Relaxed surfaces of BaPt2P3 (P21/c)

Miller indices refer to the conventional cell with roughly a = 8.4 Å, b = 5.8 Å, c = 11.7 Å, beta = 107.0°. A slab's termination, or an adsorbate's site, needn't be the most stable one. Unless it was free, the lattice is the bulk crystal's, which may come from another functional.

A (001) slab (4 Ba, 12 P and 8 Pt atoms), relaxed in r2SCAN+rVV10:
24
Lattice="5.7834 0 0 0 8.3733 0 0 0 25.2198" pbc="T T F"
P 4.909 5.177 7.788
Pt 2.8 6.075 8.268
Ba 2.581 2.755 8.421
P 0.592 6.329 8.891
P 3.542 8.106 9.011
Pt 5.767 4.175 9.788
Pt 5.729 8.347 9.885
P 2.146 0.316 10.622
P 5.108 2.023 10.765
Ba 3.459 5.912 11.519
Pt 2.974 2.276 11.646
P 0.878 3.247 11.751
P 3.77 3.446 13.469
Pt 0.082 4.417 13.574
Ba 0.567 0.781 13.701
P 2.216 4.669 14.455
P 5.038 6.377 14.597
Pt 2.837 6.719 15.335
Pt 2.876 2.518 15.432
P 0.65 6.96 16.209
P 3.484 0.364 16.328
Ba 5.473 3.938 16.798
Pt 5.692 0.618 16.952
P 2.017 1.516 17.432

A (10-2) slab (8 Ba, 24 P and 16 Pt atoms), relaxed in r2SCAN+rVV10 with the first 10 atoms held:
48
Lattice="5.7834 0 0 0 17.3836 0 0 0 26.875" pbc="T T F"
P 3.555 0.1 11.358
P 5.12 8.792 11.358
Ba 3.376 5.374 13.242
Ba 5.299 14.066 13.242
Pt 0 7.712 13.437
Pt 2.892 16.404 13.437
Ba 0.485 1.359 13.633
Ba 2.407 10.051 13.633
P 0.663 6.632 15.517
P 2.229 15.324 15.517
Pt 1.745 4.694 8.028
Ba 4.723 3.132 8.178
Ba 0.343 7.691 8.514
P 3.763 5.943 10.048
P 2.157 4.383 10.197
P 4.984 14.621 10.232
P 0.65 1.513 10.409
P 2.181 10.159 10.41
P 0.709 13.11 10.375
Pt 2.863 13.835 10.635
Pt 2.997 8.018 10.748
Pt 0.028 10.926 10.74
P 3.649 11.678 10.65
Pt 2.851 2.272 10.837
Pt 0.055 5.147 10.754
Pt 5.706 16.727 10.851
P 2.059 15.943 11.187
P 5.056 3.01 11.283
P 0.916 7.208 11.376
P 3.808 16.908 15.499
P 2.165 3.722 15.592
P 4.951 8.173 15.688
Pt 5.743 4.461 16.038
Pt 2.814 7.389 16.024
Pt 2.946 1.585 16.121
Pt 2.92 13.19 16.135
Pt 0.105 16.098 16.127
Pt 5.754 10.281 16.24
P 0.757 12.438 16.225
P 3.542 5.219 16.466
P 3.601 11.006 16.5
P 5.073 13.957 16.465
P 2.093 9.495 16.643
P 5.049 2.349 16.678
P 0.871 0.789 16.827
Ba 3.235 16.425 18.361
Ba 1.831 3.601 18.697
Pt 4.636 2.038 18.847

A (100) slab (8 Ba, 24 P and 16 Pt atoms), relaxed in r2SCAN+rVV10:
48
Lattice="5.7834 0 0 0 11.5892 0 0 0 32.9325" pbc="T T F"
P 4.876 5.915 7.819
Pt 2.797 5.597 8.7
P 0.568 5.114 9.082
Ba 0.029 8.05 10.347
Ba 2.389 2.189 10.356
P 5.311 0.018 10.559
P 3.523 5.353 10.775
Pt 5.642 4.522 11.215
Pt 3.278 10.705 11.234
P 1.066 10.651 11.901
P 1.941 4.724 12.187
Pt 2.847 6.902 12.427
Pt 0.188 1.071 12.681
P 3.814 9.032 12.679
P 4.913 3.17 12.936
Pt 0.151 9.253 13.604
Pt 2.811 3.374 13.852
P 2.254 8.477 14.13
P 0.69 2.632 14.406
Ba 3.332 0.055 14.546
Ba 5.278 5.882 14.536
P 5.133 8.923 15.78
P 3.624 3.023 16.018
Pt 2.924 8.26 16.332
Pt 0.032 2.391 16.6
P 0.733 7.628 16.915
P 2.242 1.728 17.152
Ba 2.386 4.769 18.397
Ba 0.44 10.596 18.387
P 3.582 8.019 18.526
P 5.146 2.174 18.803
Pt 5.702 7.277 19.081
Pt 3.043 1.399 19.329
P 2.021 7.481 19.997
P 0.922 1.62 20.254
Pt 3.08 9.58 20.252
Pt 5.739 3.75 20.506
P 4.833 5.928 20.745
P 3.958 0 21.031
Pt 2.75 6.129 21.718
Pt 0.386 11.536 21.698
P 0.631 5.299 22.158
P 2.419 10.633 22.373
Ba 2.921 2.601 22.586
Ba 5.281 8.462 22.577
P 3.459 5.537 23.85
Pt 5.689 5.054 24.233
P 1.984 4.736 25.113

A (10-1) slab (8 Ba, 24 P and 16 Pt atoms), relaxed in r2SCAN+rVV10 with the first 20 atoms held:
48
Lattice="5.7834 0 0 0 12.1711 0 0 0 30.5669" pbc="T T F"
P 0.892 9.081 12.505
P 2.229 6.028 12.713
Pt 0.101 6.936 12.841
Ba 2.407 0.463 13.334
P 0.695 3.505 14.17
Pt 2.892 4.361 14.186
P 5.088 5.218 14.201
Pt 0 10.447 14.186
Ba 3.376 8.26 15.037
Pt 5.683 1.787 15.53
P 3.555 2.695 15.658
P 4.891 11.813 15.866
P 2 1.271 16.32
P 0.663 10.39 16.528
Pt 2.791 11.297 16.656
Ba 0.485 4.824 17.15
Pt 2.892 2.637 18.001
P 2.197 7.866 17.986
Pt 0 8.723 18.001
P 3.587 9.58 18.016
P 5.051 2.976 8.107
Pt 5.738 5.146 8.09
P 3.686 6.211 8.185
P 2.166 4.702 8.489
Pt 2.94 2.539 8.961
P 0.758 1.797 9.082
Ba 0.307 8.205 9.56
P 3.682 0.677 10.032
Pt 0.062 0.032 10.433
Pt 2.779 6.003 10.395
P 2.219 11.344 10.409
Ba 5.278 3.981 11.193
Pt 3 9.587 11.689
P 5.127 10.499 11.843
P 3.774 7.436 12.026
Ba 5.413 0.522 18.841
Pt 2.974 6.162 19.398
P 5.075 7.075 19.418
P 3.896 4.025 19.624
P 2.271 2.594 20.25
P 0.896 5.733 20.316
Pt 0.165 3.555 20.615
Ba 2.131 9.28 20.915
Pt 3.008 0.976 21.577
Pt 5.439 7.282 21.64
P 0.89 0.069 21.859
P 5.229 1.685 21.851
Ba 3.268 4.694 22.462

A (10-1) slab (8 Ba, 24 P and 16 Pt atoms), relaxed in r2SCAN+rVV10 with the first 20 atoms held:
48
Lattice="5.7834 0 0 0 12.1711 0 0 0 30.5669" pbc="T T F"
P 0.892 9.081 12.505
P 2.229 6.028 12.713
Pt 0.101 6.936 12.841
Ba 2.407 0.463 13.334
P 0.695 3.505 14.17
Pt 2.892 4.361 14.186
P 5.088 5.218 14.201
Pt 0 10.447 14.186
Ba 3.376 8.26 15.037
Pt 5.683 1.787 15.53
P 3.555 2.695 15.658
P 4.891 11.813 15.866
P 2 1.271 16.32
P 0.663 10.39 16.528
Pt 2.791 11.297 16.656
Ba 0.485 4.824 17.15
Pt 2.892 2.637 18.001
P 2.197 7.866 17.986
Pt 0 8.723 18.001
P 3.587 9.58 18.016
P 5.088 2.993 8.122
Pt 5.774 5.165 8.15
P 3.696 6.211 8.169
P 2.203 4.681 8.503
Pt 2.97 2.523 8.946
P 0.788 1.803 9.108
Ba 0.255 8.238 9.56
P 3.707 0.626 9.96
Pt 0.074 0.012 10.409
Pt 2.786 6.035 10.385
P 2.225 11.349 10.425
Ba 5.234 3.982 11.206
Pt 3.003 9.587 11.691
P 5.128 10.501 11.84
P 3.774 7.437 12.034
Ba 5.432 0.511 18.827
Pt 2.968 6.156 19.391
P 5.075 7.064 19.406
P 3.886 4.018 19.638
P 2.264 2.589 20.256
P 0.881 5.726 20.301
Pt 0.161 3.554 20.626
Ba 2.126 9.247 20.934
Pt 3.011 0.966 21.583
Pt 5.409 7.259 21.638
P 5.226 1.658 21.822
P 0.898 0.078 21.897
Ba 3.249 4.728 22.473

A (10-1) slab (8 Ba, 24 P and 16 Pt atoms), relaxed in r2SCAN+rVV10:
48
Lattice="5.7834 0 0 0 12.1711 0 0 0 30.6072" pbc="T T F"
P 1.497 0.883 8.083
P 1.651 4.817 8.076
Pt 2.462 2.79 8.74
Ba 0.162 7.748 8.835
P 2.355 11.51 9.58
Pt 0.1 0.173 9.782
P 3.716 1.056 9.835
Pt 2.723 5.775 9.769
Ba 5.369 3.722 10.409
Pt 3.005 9.557 10.741
P 5.114 10.514 11.022
P 3.747 7.399 11.203
P 0.908 9.082 11.587
P 2.212 6.064 12.035
Pt 0.08 6.956 12.051
Ba 2.359 0.461 12.608
P 0.693 3.528 13.422
P 5.086 5.236 13.427
Pt 0.031 10.369 13.356
Pt 2.887 4.403 13.478
Ba 3.326 8.303 14.21
Pt 5.684 1.781 14.744
P 3.564 2.701 14.905
P 4.889 11.782 15.011
P 1.997 1.303 15.596
P 0.672 10.383 15.702
Pt 2.793 11.303 15.864
Ba 0.434 4.781 16.397
Pt 5.778 8.681 17.129
P 2.194 7.848 17.18
P 3.585 9.556 17.186
Pt 2.922 2.715 17.251
Ba 5.251 0.453 17.999
Pt 2.972 6.128 18.557
P 5.103 7.02 18.572
P 3.8 4.002 19.02
P 0.855 5.686 19.404
P 2.222 2.57 19.585
Pt 0.114 3.527 19.866
Ba 2.478 9.362 20.199
Pt 2.992 0.74 20.825
Pt 5.614 7.31 20.838
P 0.825 12.028 20.772
P 5.246 1.574 21.027
Ba 3.054 5.336 21.772
Pt 5.354 10.294 21.867
P 4.389 0.03 22.524
P 4.543 8.267 22.532

A (001) slab (8 Ba, 24 P and 16 Pt atoms), relaxed in r2SCAN+rVV10 with the first 28 atoms held:
48
Lattice="5.7834 0 0 0 8.3733 0 0 0 36.3109" pbc="T T F"
Pt 2.992 2.286 11.629
P 0.892 3.218 11.774
P 3.784 3.475 13.446
Pt 0.101 4.407 13.591
Ba 0.485 0.83 13.74
P 2.229 4.664 14.47
P 5.088 6.354 14.596
Pt 2.892 2.506 15.383
Pt 2.892 6.693 15.383
P 0.695 7.032 16.17
P 3.555 0.348 16.295
Ba 5.299 4.182 17.025
Pt 5.683 0.605 17.175
P 2 1.537 17.32
P 4.891 1.795 18.991
Pt 2.791 2.727 19.136
Ba 2.407 7.523 19.286
P 0.663 2.984 20.016
P 3.587 4.673 20.141
Pt 0 0.826 20.928
Pt 0 5.012 20.928
P 2.197 5.351 21.715
P 5.12 7.041 21.841
Ba 3.376 2.502 22.57
Pt 2.992 7.298 22.72
P 0.892 8.23 22.865
P 3.784 0.114 24.537
Pt 0.101 1.046 24.682
P 4.934 5.167 7.802
Pt 2.824 6.077 8.268
Ba 2.591 2.754 8.412
P 0.619 6.319 8.905
P 3.563 8.109 9.01
Pt 0.015 4.163 9.801
Pt 5.752 8.344 9.887
P 2.168 0.318 10.628
P 5.128 2.017 10.76
Ba 3.5 5.924 11.504
Ba 0.608 5.781 24.807
P 2.236 1.315 25.551
P 5.059 3.014 25.682
Pt 2.86 3.361 26.424
Pt 2.906 7.542 26.51
P 0.671 3.596 27.301
P 3.511 5.386 27.406
Ba 5.483 0.578 27.899
Pt 5.716 5.628 28.043
P 2.042 6.538 28.509
